Relaxed structures: AuSn4 with Co on 1 of 4 Au sites

The cell and atoms relaxed within their starting symmetry. The learned potential PET-MAD chose the sites of any additives.

The crystal (Au3CoSn16), relaxed in r2SCAN:
{"group": "C2", "cell": {"a": 13.005, "b": 12.955, "c": 6.678, "beta": 118.98}, "sites": [["Au", "2a", 0, 0.5028, 0], ["Au", "4c", 0.2498, 0.754, 0.9986], ["Co", "2a", 0, 0.0042, 0], ["Sn", "4c", 0.012, 0.1628, 0.7456], ["Sn", "4c", 0.0182, 0.6724, 0.7406], ["Sn", "4c", 0.0958, 0.929, 0.7532], ["Sn", "4c", 0.103, 0.4204, 0.7401], ["Sn", "4c", 0.1358, 0.845, 0.2438], ["Sn", "4c", 0.1533, 0.3367, 0.2729], ["Sn", "4c", 0.2178, 0.0795, 0.2407], ["Sn", "4c", 0.234, 0.587, 0.2639]]}
